Relaxed structures from a DFT study of the reaction SnCl3* → SnCl2* + Cl* (decomposition of an adsorbed fragment; the group's Cl moves to a surface Ge atom that is bonded to its site, and its Sn atom bonds to a surface Ge atom that is bonded to its site) at neighbouring atoms of two dimers in one row (Ge-SnCl3 and Ge-Cl) on otherwise clean Ge(001)-2×1

They can include metastable forms and reference structures, such as a clean host or a free molecule. Learned potentials proposed many of the starting structures, and made any amorphous part.

A slab (Cl4Ge112H32Sn), relaxed in r2SCAN+rVV10 with the first 64 atoms held:
149
Lattice="16.001 0 0 0 16.001 0 0 0 25" pbc="T T F"
H 2 0.829 6
H 6 0.829 6
H 10.001 0.829 6
H 14.001 0.829 6
H 2 3.171 6
H 6 3.171 6
H 10.001 3.171 6
H 14.001 3.171 6
H 2 4.829 6
H 6 4.829 6
H 10.001 4.829 6
H 14.001 4.829 6
H 2 7.171 6
H 6 7.171 6
H 10.001 7.171 6
H 14.001 7.171 6
H 2 8.83 6
H 6 8.83 6
H 10.001 8.83 6
H 14.001 8.83 6
H 2 11.172 6
H 6 11.172 6
H 10.001 11.172 6
H 14.001 11.172 6
H 2 12.83 6
H 6 12.83 6
H 10.001 12.83 6
H 14.001 12.83 6
H 2 15.172 6
H 6 15.172 6
H 10.001 15.172 6
H 14.001 15.172 6
Ge 2 2 7
Ge 6 2 7
Ge 10.001 2 7
Ge 14.001 2 7
Ge 2 6 7
Ge 6 6 7
Ge 10.001 6 7
Ge 14.001 6 7
Ge 2 10.001 7
Ge 6 10.001 7
Ge 10.001 10.001 7
Ge 14.001 10.001 7
Ge 2 14.001 7
Ge 6 14.001 7
Ge 10.001 14.001 7
Ge 14.001 14.001 7
Ge 0 2 8.414
Ge 4 2 8.414
Ge 8.001 2 8.414
Ge 12.001 2 8.414
Ge 0 6 8.414
Ge 4 6 8.414
Ge 8.001 6 8.414
Ge 12.001 6 8.414
Ge 0 10.001 8.414
Ge 4 10.001 8.414
Ge 8.001 10.001 8.414
Ge 12.001 10.001 8.414
Ge 0 14.001 8.414
Ge 4 14.001 8.414
Ge 8.001 14.001 8.414
Ge 12.001 14.001 8.414
Ge 4.017 0 9.834
Ge 7.946 0.002 9.838
Ge 12.003 0.004 9.834
Ge 15.933 0.001 9.827
Ge 4.048 3.994 9.814
Ge 7.98 4 9.82
Ge 12.07 3.995 9.815
Ge 15.986 3.998 9.819
Ge 4.007 8.003 9.817
Ge 7.949 8.003 9.819
Ge 12.044 8.007 9.807
Ge 15.947 8.003 9.822
Ge 4.054 12.004 9.821
Ge 7.984 11.994 9.834
Ge 12.056 11.996 9.834
Ge 15.988 12.002 9.827
Ge 2.023 3.991 11.143
Ge 10.037 3.955 11.123
Ge 1.971 7.998 11.149
Ge 10.007 8.013 11.108
Ge 1.964 15.994 11.148
Ge 9.971 0 11.18
Ge 2.03 12 11.153
Ge 10.029 12.01 11.174
Ge 5.976 -0.001 11.347
Ge 13.961 0.006 11.334
Ge 6.01 3.973 11.307
Ge 14.033 3.991 11.324
Ge 5.97 8.011 11.306
Ge 13.982 8.009 11.33
Ge 6.016 12.027 11.326
Ge 14.029 12.018 11.332
Ge 10.052 5.997 12.428
Ge 1.986 1.995 12.536
Ge 2.002 5.991 12.526
Ge 2 9.995 12.542
Ge 9.984 9.961 12.548
Ge 1.993 13.998 12.549
Ge 9.964 2.006 12.579
Ge 9.962 14.003 12.566
Ge 5.932 5.992 12.72
Ge 5.992 2.003 12.814
Ge 13.976 2.005 12.804
Ge 14.025 5.998 12.771
Ge 5.944 10.012 12.761
Ge 14.018 10.015 12.79
Ge 6.008 14.007 12.824
Ge 13.974 14.012 12.805
Ge 8.093 5.961 13.876
Ge 0.072 1.872 14.13
Ge 3.896 2.135 14.133
Ge 11.92 5.832 14.07
Ge 3.896 5.866 14.121
Ge 0.098 6.131 14.128
Ge 0.096 9.875 14.139
Ge 3.899 10.139 14.148
Ge 8.036 10.115 14.058
Ge 11.929 10.241 14.13
Ge 3.909 13.873 14.143
Ge 11.882 13.897 14.145
Ge 0.068 14.135 14.135
Ge 8.072 1.893 14.175
Ge 11.89 2.16 14.155
Ge 8.1 14.11 14.158
Ge 3.002 0.002 14.922
Ge 10.967 0.03 14.915
Ge 0.988 3.997 14.914
Ge 3.036 7.999 14.941
Ge 11.286 8.03 14.898
Ge 0.985 12.012 14.921
Ge 8.779 7.999 15.044
Ge 8.911 4.029 15.142
Ge 8.848 12.059 15.335
Ge 0.611 0.004 15.745
Ge 8.6 0.002 15.756
Ge 3.38 4.007 15.754
Ge 11.407 4.044 15.784
Ge 0.618 7.998 15.765
Ge 3.375 12.009 15.768
Ge 11.386 12.046 15.804
Cl 7.812 4.65 17.274
Cl 7.831 11.839 17.285
Sn 7.715 7.199 17.359
Cl 5.358 7.406 17.352
Cl 8.266 7.407 19.612

A slab (Cl4Ge112H32Sn), relaxed in r2SCAN+rVV10 with the first 64 atoms held:
149
Lattice="16.001 0 0 0 16.001 0 0 0 27.5" pbc="T T F"
H 2 0.829 6
H 6 0.829 6
H 10.001 0.829 6
H 14.001 0.829 6
H 2 3.171 6
H 6 3.171 6
H 10.001 3.171 6
H 14.001 3.171 6
H 2 4.829 6
H 6 4.829 6
H 10.001 4.829 6
H 14.001 4.829 6
H 2 7.171 6
H 6 7.171 6
H 10.001 7.171 6
H 14.001 7.171 6
H 2 8.83 6
H 6 8.83 6
H 10.001 8.83 6
H 14.001 8.83 6
H 2 11.172 6
H 6 11.172 6
H 10.001 11.172 6
H 14.001 11.172 6
H 2 12.83 6
H 6 12.83 6
H 10.001 12.83 6
H 14.001 12.83 6
H 2 15.172 6
H 6 15.172 6
H 10.001 15.172 6
H 14.001 15.172 6
Ge 2 2 7
Ge 6 2 7
Ge 10.001 2 7
Ge 14.001 2 7
Ge 2 6 7
Ge 6 6 7
Ge 10.001 6 7
Ge 14.001 6 7
Ge 2 10.001 7
Ge 6 10.001 7
Ge 10.001 10.001 7
Ge 14.001 10.001 7
Ge 2 14.001 7
Ge 6 14.001 7
Ge 10.001 14.001 7
Ge 14.001 14.001 7
Ge 0 2 8.414
Ge 4 2 8.414
Ge 8.001 2 8.414
Ge 12.001 2 8.414
Ge 0 6 8.414
Ge 4 6 8.414
Ge 8.001 6 8.414
Ge 12.001 6 8.414
Ge 0 10.001 8.414
Ge 4 10.001 8.414
Ge 8.001 10.001 8.414
Ge 12.001 10.001 8.414
Ge 0 14.001 8.414
Ge 4 14.001 8.414
Ge 8.001 14.001 8.414
Ge 12.001 14.001 8.414
Ge 4.017 0 9.834
Ge 7.946 0.002 9.838
Ge 12.004 0.004 9.834
Ge 15.933 0.001 9.827
Ge 4.048 3.994 9.814
Ge 7.982 4 9.82
Ge 12.07 3.995 9.816
Ge 15.986 3.998 9.82
Ge 4.007 8.003 9.817
Ge 7.949 8.003 9.819
Ge 12.043 8.006 9.807
Ge 15.947 8.002 9.823
Ge 4.054 12.004 9.821
Ge 7.985 11.995 9.834
Ge 12.056 11.996 9.833
Ge 15.987 12.002 9.826
Ge 2.023 3.993 11.143
Ge 10.038 3.958 11.124
Ge 10.006 8.016 11.109
Ge 1.964 15.997 11.148
Ge 9.972 0.001 11.181
Ge 1.972 7.999 11.151
Ge 2.028 12.002 11.151
Ge 10.028 12.015 11.173
Ge 13.962 0.004 11.334
Ge 6.01 3.973 11.306
Ge 14.033 3.99 11.325
Ge 5.97 8.01 11.305
Ge 13.982 8.008 11.33
Ge 6.016 12.026 11.325
Ge 14.029 12.016 11.332
Ge 5.977 15.999 11.346
Ge 10.051 6.001 12.431
Ge 1.987 1.997 12.537
Ge 2.002 5.991 12.528
Ge 1.999 9.999 12.54
Ge 9.985 9.967 12.545
Ge 1.993 14 12.547
Ge 9.966 2.008 12.577
Ge 9.962 14.006 12.571
Ge 5.931 5.991 12.718
Ge 5.992 2.002 12.813
Ge 13.976 2.002 12.804
Ge 14.026 5.997 12.773
Ge 5.943 10.012 12.76
Ge 14.016 10.013 12.79
Ge 6.008 14.007 12.823
Ge 13.973 14.011 12.804
Ge 8.091 5.959 13.876
Ge 0.072 1.871 14.131
Ge 3.897 2.132 14.133
Ge 11.922 5.821 14.074
Ge 3.897 5.863 14.124
Ge 0.099 6.128 14.131
Ge 0.095 9.874 14.139
Ge 3.897 10.14 14.143
Ge 8.038 10.117 14.055
Ge 11.926 10.227 14.128
Ge 3.909 13.87 14.141
Ge 11.884 13.885 14.147
Ge 0.068 14.133 14.133
Ge 8.073 1.891 14.172
Ge 11.889 2.15 14.155
Ge 8.098 14.108 14.159
Ge 10.969 0.017 14.913
Ge 0.988 3.994 14.919
Ge 3.04 7.998 14.94
Ge 11.279 8.018 14.896
Ge 0.986 12.011 14.921
Ge 3.002 15.999 14.92
Ge 8.773 7.998 15.043
Ge 8.909 4.026 15.14
Ge 8.848 12.058 15.335
Ge 0.611 0.001 15.745
Ge 8.6 0 15.751
Ge 3.383 4.003 15.756
Ge 11.403 4.033 15.787
Ge 0.625 7.997 15.762
Ge 3.377 12.007 15.768
Ge 11.387 12.035 15.802
Cl 7.811 4.645 17.273
Cl 7.83 11.838 17.284
Sn 7.739 7.191 17.367
Cl 5.386 7.427 17.389
Cl 8.337 7.391 19.608

A slab (Cl4Ge112H32Sn), relaxed in r2SCAN+rVV10 with the first 64 atoms held:
149
Lattice="16.001 0 0 0 16.001 0 0 0 27.5" pbc="T T F"
H 2 0.829 6
H 6 0.829 6
H 10.001 0.829 6
H 14.001 0.829 6
H 2 3.171 6
H 6 3.171 6
H 10.001 3.171 6
H 14.001 3.171 6
H 2 4.829 6
H 6 4.829 6
H 10.001 4.829 6
H 14.001 4.829 6
H 2 7.171 6
H 6 7.171 6
H 10.001 7.171 6
H 14.001 7.171 6
H 2 8.83 6
H 6 8.83 6
H 10.001 8.83 6
H 14.001 8.83 6
H 2 11.172 6
H 6 11.172 6
H 10.001 11.172 6
H 14.001 11.172 6
H 2 12.83 6
H 6 12.83 6
H 10.001 12.83 6
H 14.001 12.83 6
H 2 15.172 6
H 6 15.172 6
H 10.001 15.172 6
H 14.001 15.172 6
Ge 2 2 7
Ge 6 2 7
Ge 10.001 2 7
Ge 14.001 2 7
Ge 2 6 7
Ge 6 6 7
Ge 10.001 6 7
Ge 14.001 6 7
Ge 2 10.001 7
Ge 6 10.001 7
Ge 10.001 10.001 7
Ge 14.001 10.001 7
Ge 2 14.001 7
Ge 6 14.001 7
Ge 10.001 14.001 7
Ge 14.001 14.001 7
Ge 0 2 8.414
Ge 4 2 8.414
Ge 8.001 2 8.414
Ge 12.001 2 8.414
Ge 0 6 8.414
Ge 4 6 8.414
Ge 8.001 6 8.414
Ge 12.001 6 8.414
Ge 0 10.001 8.414
Ge 4 10.001 8.414
Ge 8.001 10.001 8.414
Ge 12.001 10.001 8.414
Ge 0 14.001 8.414
Ge 4 14.001 8.414
Ge 8.001 14.001 8.414
Ge 12.001 14.001 8.414
Ge 4.01 0 9.82
Ge 7.945 0 9.823
Ge 12.042 -0.001 9.819
Ge 15.952 0 9.822
Ge 4.034 4.002 9.813
Ge 7.969 3.997 9.827
Ge 12.07 3.99 9.829
Ge 15.996 4.003 9.823
Ge 4.012 8.001 9.828
Ge 7.946 8.001 9.831
Ge 12.041 8.003 9.816
Ge 15.956 8 9.826
Ge 4.034 11.998 9.817
Ge 7.967 12.007 9.835
Ge 12.05 12.007 9.843
Ge 15.981 12.002 9.817
Ge 10.024 4.014 11.137
Ge 10.004 8.009 11.12
Ge 2.008 12 11.149
Ge 9.996 15.996 11.124
Ge 1.976 0.007 11.154
Ge 2.023 4.025 11.166
Ge 1.974 8.004 11.164
Ge 10.008 11.962 11.176
Ge 5.974 -0.001 11.319
Ge 5.994 4.021 11.306
Ge 14.042 4.018 11.328
Ge 5.972 8.002 11.332
Ge 13.989 8.002 11.328
Ge 5.995 11.973 11.316
Ge 14.031 11.978 11.329
Ge 13.99 15.997 11.334
Ge 2.004 2.01 12.534
Ge 10.015 1.971 12.525
Ge 10.03 6.019 12.495
Ge 2.005 10.015 12.535
Ge 1.993 14.006 12.532
Ge 2.038 6.011 12.567
Ge 9.962 9.955 12.563
Ge 10.002 14.037 12.553
Ge 5.932 2.015 12.75
Ge 14.049 2.011 12.776
Ge 5.969 5.997 12.788
Ge 14.035 6.013 12.801
Ge 5.958 9.995 12.807
Ge 14.01 9.987 12.809
Ge 5.925 13.986 12.751
Ge 14.039 13.982 12.78
Ge 8.121 6.066 13.998
Ge 0.114 1.889 14.141
Ge 8.027 2.088 14.055
Ge 11.956 2.184 14.087
Ge 11.923 5.859 14.107
Ge 0.103 9.847 14.145
Ge 8.061 9.906 14.108
Ge 3.864 10.113 14.115
Ge 11.898 10.122 14.132
Ge 11.952 13.78 14.108
Ge 3.885 13.856 14.145
Ge 8.006 13.851 14.069
Ge 0.104 14.118 14.141
Ge 3.896 2.153 14.151
Ge 3.904 5.931 14.167
Ge 0.117 6.166 14.154
Ge 3.017 0.004 14.915
Ge 1.013 4.03 14.92
Ge 11.037 7.982 14.941
Ge 1.009 11.98 14.91
Ge 8.845 15.966 14.862
Ge 11.32 15.984 14.899
Ge 8.944 4.071 15.216
Ge 3.142 8.041 15.234
Ge 8.873 11.9 15.324
Ge 8.578 7.95 15.569
Ge 0.624 0.002 15.744
Ge 3.401 4.035 15.759
Ge 11.449 4.007 15.752
Ge 0.621 8.011 15.814
Ge 3.392 11.975 15.754
Ge 11.408 11.97 15.782
Sn 6.448 6.602 17.063
Cl 7.985 4.108 17.272
Cl 4.133 8.252 17.299
Cl 7.844 11.986 17.262
Cl 6.976 7.059 19.328

A slab (Cl4Ge112H36Sn), relaxed in r2SCAN+rVV10 with the first 64 atoms held:
153
Lattice="16.001 0 0 0 16.001 0 0 0 27.5" pbc="T T F"
H 2 0.829 6
H 6 0.829 6
H 10.001 0.829 6
H 14.001 0.829 6
H 2 3.171 6
H 6 3.171 6
H 10.001 3.171 6
H 14.001 3.171 6
H 2 4.829 6
H 6 4.829 6
H 10.001 4.829 6
H 14.001 4.829 6
H 2 7.171 6
H 6 7.171 6
H 10.001 7.171 6
H 14.001 7.171 6
H 2 8.83 6
H 6 8.83 6
H 10.001 8.83 6
H 14.001 8.83 6
H 2 11.172 6
H 6 11.172 6
H 10.001 11.172 6
H 14.001 11.172 6
H 2 12.83 6
H 6 12.83 6
H 10.001 12.83 6
H 14.001 12.83 6
H 2 15.172 6
H 6 15.172 6
H 10.001 15.172 6
H 14.001 15.172 6
Ge 2 2 7
Ge 6 2 7
Ge 10.001 2 7
Ge 14.001 2 7
Ge 2 6 7
Ge 6 6 7
Ge 10.001 6 7
Ge 14.001 6 7
Ge 2 10.001 7
Ge 6 10.001 7
Ge 10.001 10.001 7
Ge 14.001 10.001 7
Ge 2 14.001 7
Ge 6 14.001 7
Ge 10.001 14.001 7
Ge 14.001 14.001 7
Ge 0 2 8.414
Ge 4 2 8.414
Ge 8.001 2 8.414
Ge 12.001 2 8.414
Ge 0 6 8.414
Ge 4 6 8.414
Ge 8.001 6 8.414
Ge 12.001 6 8.414
Ge 0 10.001 8.414
Ge 4 10.001 8.414
Ge 8.001 10.001 8.414
Ge 12.001 10.001 8.414
Ge 0 14.001 8.414
Ge 4 14.001 8.414
Ge 8.001 14.001 8.414
Ge 12.001 14.001 8.414
Ge 4.013 0 9.831
Ge 7.962 0 9.825
Ge 12.028 0 9.823
Ge 15.947 0 9.823
Ge 4.047 3.998 9.818
Ge 7.979 4 9.817
Ge 12.044 3.993 9.823
Ge 15.975 4 9.832
Ge 4.029 8.002 9.822
Ge 7.962 8.001 9.826
Ge 12.033 8.004 9.811
Ge 15.966 8 9.819
Ge 4.047 12.001 9.822
Ge 7.977 12.001 9.819
Ge 12.027 12.001 9.833
Ge 15.96 12.005 9.828
Ge 2.022 4.014 11.15
Ge 10.01 3.991 11.145
Ge 1.991 8.003 11.149
Ge 10.008 8.009 11.134
Ge 2.007 12.008 11.134
Ge 1.968 0.006 11.162
Ge 9.992 11.981 11.169
Ge 9.994 15.994 11.153
Ge 5.989 -0.001 11.318
Ge 6.017 4.006 11.31
Ge 14.007 3.989 11.337
Ge 5.987 8.003 11.324
Ge 13.998 8.005 11.307
Ge 6.021 11.99 11.318
Ge 13.994 12.009 11.339
Ge 13.99 15.997 11.331
Ge 2.011 2.017 12.546
Ge 10.038 1.989 12.532
Ge 2.061 6.004 12.537
Ge 10.056 6.005 12.477
Ge 2.025 10.018 12.507
Ge 9.99 9.976 12.542
Ge 2.003 13.996 12.545
Ge 10.035 13.998 12.528
Ge 5.984 2.001 12.769
Ge 13.991 1.989 12.805
Ge 6.007 5.995 12.773
Ge 13.996 6.011 12.769
Ge 6 10.001 12.792
Ge 13.967 9.993 12.78
Ge 5.983 14.001 12.768
Ge 13.979 14.006 12.813
Ge 8.156 6.114 13.983
Ge 0.088 1.861 14.137
Ge 11.895 1.886 14.132
Ge 8.082 1.999 14.093
Ge 3.924 2.14 14.145
Ge 3.933 5.886 14.144
Ge 0.104 6.023 14.072
Ge 11.898 6.031 14.084
Ge 8.1 9.883 14.102
Ge 0.086 9.989 14.066
Ge 11.866 9.973 14.109
Ge 3.895 10.155 14.088
Ge 3.92 13.87 14.139
Ge 8.085 13.962 14.077
Ge 0.079 14.145 14.136
Ge 11.878 14.09 14.143
Ge 3.026 0.004 14.92
Ge 1.046 12.058 14.946
Ge 1.05 3.95 14.954
Ge 9.108 15.977 14.991
Ge 8.854 4.07 15.16
Ge 3.312 8.041 15.198
Ge 11.346 3.976 15.286
Ge 0.813 8.01 15.325
Ge 8.792 11.936 15.276
Ge 11.296 12.018 15.329
Ge 11.184 7.987 15.397
Ge 8.642 7.955 15.585
Ge 0.636 0.001 15.747
Ge 3.445 4.018 15.776
Ge 3.439 11.991 15.765
Ge 11.489 15.995 15.76
H 11.726 4.016 16.774
H 0.31 8.01 16.775
H 11.832 7.972 16.793
H 11.741 11.99 16.799
Sn 6.632 6.667 17.128
Cl 8.173 4.241 17.319
Cl 3.978 8.236 17.331
Cl 8.004 11.977 17.315
Cl 7.209 7.235 19.361

A slab (Cl4Ge112H32Sn), relaxed in r2SCAN+rVV10 with the first 64 atoms held:
149
Lattice="16.001 0 0 0 16.001 0 0 0 27.5" pbc="T T F"
H 2 0.829 6
H 6 0.829 6
H 10.001 0.829 6
H 14.001 0.829 6
H 2 3.171 6
H 6 3.171 6
H 10.001 3.171 6
H 14.001 3.171 6
H 2 4.829 6
H 6 4.829 6
H 10.001 4.829 6
H 14.001 4.829 6
H 2 7.171 6
H 6 7.171 6
H 10.001 7.171 6
H 14.001 7.171 6
H 2 8.83 6
H 6 8.83 6
H 10.001 8.83 6
H 14.001 8.83 6
H 2 11.172 6
H 6 11.172 6
H 10.001 11.172 6
H 14.001 11.172 6
H 2 12.83 6
H 6 12.83 6
H 10.001 12.83 6
H 14.001 12.83 6
H 2 15.172 6
H 6 15.172 6
H 10.001 15.172 6
H 14.001 15.172 6
Ge 2 2 7
Ge 6 2 7
Ge 10.001 2 7
Ge 14.001 2 7
Ge 2 6 7
Ge 6 6 7
Ge 10.001 6 7
Ge 14.001 6 7
Ge 2 10.001 7
Ge 6 10.001 7
Ge 10.001 10.001 7
Ge 14.001 10.001 7
Ge 2 14.001 7
Ge 6 14.001 7
Ge 10.001 14.001 7
Ge 14.001 14.001 7
Ge 0 2 8.414
Ge 4 2 8.414
Ge 8.001 2 8.414
Ge 12.001 2 8.414
Ge 0 6 8.414
Ge 4 6 8.414
Ge 8.001 6 8.414
Ge 12.001 6 8.414
Ge 0 10.001 8.414
Ge 4 10.001 8.414
Ge 8.001 10.001 8.414
Ge 12.001 10.001 8.414
Ge 0 14.001 8.414
Ge 4 14.001 8.414
Ge 8.001 14.001 8.414
Ge 12.001 14.001 8.414
Ge 4.012 0.002 9.822
Ge 7.957 -0.001 9.832
Ge 15.952 0.002 9.823
Ge 4.036 4.001 9.816
Ge 7.97 4.001 9.823
Ge 12.063 3.993 9.83
Ge 15.991 4.001 9.827
Ge 4.011 8 9.826
Ge 7.945 8.001 9.829
Ge 12.041 8.003 9.815
Ge 15.962 7.999 9.822
Ge 4.034 11.999 9.818
Ge 7.963 12 9.824
Ge 12.045 12.002 9.834
Ge 15.979 12.003 9.819
Ge 12.036 15.999 9.825
Ge 10.017 3.997 11.138
Ge 10.004 7.994 11.119
Ge 1.977 0.009 11.155
Ge 2.022 4.023 11.164
Ge 1.977 8.002 11.164
Ge 2.007 12 11.15
Ge 10.001 11.971 11.155
Ge 10.004 15.998 11.157
Ge 5.978 0.007 11.319
Ge 13.99 0.012 11.334
Ge 5.999 4.018 11.308
Ge 14.035 4.009 11.334
Ge 5.97 7.995 11.328
Ge 13.995 7.992 11.317
Ge 5.998 11.98 11.317
Ge 14.021 11.99 11.327
Ge 2.003 2.012 12.538
Ge 10.029 1.985 12.549
Ge 10.025 6.01 12.5
Ge 2.007 10.014 12.533
Ge 9.947 9.965 12.533
Ge 1.993 14.006 12.532
Ge 9.982 13.989 12.537
Ge 2.038 6.009 12.565
Ge 5.948 2.018 12.763
Ge 14.024 2.011 12.802
Ge 5.969 5.995 12.791
Ge 14.043 6.01 12.799
Ge 5.944 9.992 12.795
Ge 14.05 9.985 12.782
Ge 5.925 13.996 12.751
Ge 14.048 13.995 12.778
Ge 8.12 6.068 14.01
Ge 0.108 1.889 14.142
Ge 8.041 2.101 14.082
Ge 11.929 2.183 14.117
Ge 11.934 5.83 14.103
Ge 8.048 9.879 14.09
Ge 11.922 10.016 14.068
Ge 3.861 10.111 14.118
Ge 3.885 13.864 14.144
Ge 8.007 13.929 14.072
Ge 11.94 13.963 14.073
Ge 0.107 14.126 14.146
Ge 3.901 2.157 14.152
Ge 3.902 5.931 14.166
Ge 0.122 6.165 14.155
Ge 0.115 9.842 14.153
Ge 3.016 0.012 14.918
Ge 8.932 0.009 14.894
Ge 1.012 4.027 14.924
Ge 1.009 11.985 14.911
Ge 11.013 7.928 14.951
Ge 11.363 0.045 15.218
Ge 8.963 4.084 15.237
Ge 3.138 8.039 15.236
Ge 8.752 11.92 15.273
Ge 11.278 11.987 15.395
Ge 8.559 7.953 15.59
Ge 0.625 0.01 15.751
Ge 3.401 4.037 15.76
Ge 11.468 4.01 15.776
Ge 0.619 8.005 15.823
Ge 3.392 11.98 15.751
Sn 6.427 6.571 17.068
Cl 7.998 4.142 17.298
Cl 4.123 8.237 17.304
Cl 7.95 11.97 17.303
Cl 6.931 7.037 19.336

A slab (Cl4Ge112H32Sn), relaxed in r2SCAN+rVV10 with the first 64 atoms held:
149
Lattice="16.001 0 0 0 16.001 0 0 0 27.5" pbc="T T F"
H 2 0.829 6
H 6 0.829 6
H 10.001 0.829 6
H 14.001 0.829 6
H 2 3.171 6
H 6 3.171 6
H 10.001 3.171 6
H 14.001 3.171 6
H 2 4.829 6
H 6 4.829 6
H 10.001 4.829 6
H 14.001 4.829 6
H 2 7.171 6
H 6 7.171 6
H 10.001 7.171 6
H 14.001 7.171 6
H 2 8.83 6
H 6 8.83 6
H 10.001 8.83 6
H 14.001 8.83 6
H 2 11.172 6
H 6 11.172 6
H 10.001 11.172 6
H 14.001 11.172 6
H 2 12.83 6
H 6 12.83 6
H 10.001 12.83 6
H 14.001 12.83 6
H 2 15.172 6
H 6 15.172 6
H 10.001 15.172 6
H 14.001 15.172 6
Ge 2 2 7
Ge 6 2 7
Ge 10.001 2 7
Ge 14.001 2 7
Ge 2 6 7
Ge 6 6 7
Ge 10.001 6 7
Ge 14.001 6 7
Ge 2 10.001 7
Ge 6 10.001 7
Ge 10.001 10.001 7
Ge 14.001 10.001 7
Ge 2 14.001 7
Ge 6 14.001 7
Ge 10.001 14.001 7
Ge 14.001 14.001 7
Ge 0 2 8.414
Ge 4 2 8.414
Ge 8.001 2 8.414
Ge 12.001 2 8.414
Ge 0 6 8.414
Ge 4 6 8.414
Ge 8.001 6 8.414
Ge 12.001 6 8.414
Ge 0 10.001 8.414
Ge 4 10.001 8.414
Ge 8.001 10.001 8.414
Ge 12.001 10.001 8.414
Ge 0 14.001 8.414
Ge 4 14.001 8.414
Ge 8.001 14.001 8.414
Ge 12.001 14.001 8.414
Ge 4.018 0.002 9.823
Ge 7.951 -0.001 9.841
Ge 12.026 -0.001 9.829
Ge 15.949 0 9.823
Ge 4.047 3.999 9.825
Ge 7.975 4.012 9.846
Ge 12.054 4.008 9.845
Ge 15.993 3.995 9.819
Ge 3.998 7.996 9.814
Ge 7.925 7.995 9.818
Ge 12.045 7.995 9.813
Ge 15.969 7.997 9.809
Ge 4.036 12.006 9.816
Ge 7.962 12 9.827
Ge 12.052 11.997 9.83
Ge 15.999 12.01 9.811
Ge 1.975 0.001 11.146
Ge 9.988 7.966 11.098
Ge 10.008 12.03 11.149
Ge 2.02 4.008 11.157
Ge 10.023 3.977 11.199
Ge 1.974 7.999 11.162
Ge 2.016 11.995 11.16
Ge 9.998 15.993 11.166
Ge 5.971 0.017 11.334
Ge 13.982 0.008 11.331
Ge 6.01 3.993 11.339
Ge 14.039 3.987 11.323
Ge 5.95 7.988 11.308
Ge 14.01 7.987 11.299
Ge 5.996 12.021 11.315
Ge 14.039 12.022 11.3
Ge 9.979 9.95 12.443
Ge 1.997 1.997 12.534
Ge 2.025 5.996 12.543
Ge 2.021 10.003 12.54
Ge 2 14.006 12.534
Ge 9.959 1.974 12.578
Ge 9.979 6.053 12.577
Ge 9.98 14.001 12.577
Ge 5.886 10.001 12.726
Ge 14.117 10.012 12.71
Ge 5.997 2.003 12.819
Ge 14.008 1.996 12.806
Ge 5.925 6.003 12.786
Ge 14.066 5.993 12.764
Ge 5.976 14.02 12.787
Ge 14.043 14.004 12.787
Ge 8.015 9.972 13.931
Ge 11.969 9.989 13.892
Ge 0.099 1.878 14.141
Ge 3.901 2.145 14.138
Ge 11.911 2.153 14.139
Ge 11.965 5.833 14.068
Ge 3.864 5.92 14.15
Ge 8.031 5.951 14.093
Ge 0.122 6.153 14.144
Ge 3.862 10.082 14.143
Ge 3.903 13.869 14.137
Ge 11.95 14.024 14.145
Ge 0.111 14.129 14.15
Ge 8.064 14.174 14.119
Ge 8.088 1.914 14.162
Ge 0.129 9.847 14.151
Ge 3.013 0.007 14.918
Ge 1.015 4.012 14.904
Ge 1.023 11.991 14.906
Ge 10.917 0.086 14.973
Ge 11.514 7.969 15.145
Ge 8.615 12.008 15.143
Ge 11.128 11.917 15.153
Ge 8.864 3.97 15.303
Ge 3.176 8.003 15.286
Ge 8.564 8.039 15.298
Ge 3.392 4.022 15.747
Ge 11.398 4.029 15.72
Ge 3.404 11.985 15.741
Ge 0.622 0.007 15.755
Ge 8.536 0.017 15.779
Ge 0.627 7.996 15.805
Cl 4.203 8.013 17.242
Cl 8.013 11.718 17.235
Cl 7.991 4.097 17.323
Cl 11.539 11.32 17.297
Sn 10.184 8.573 17.365
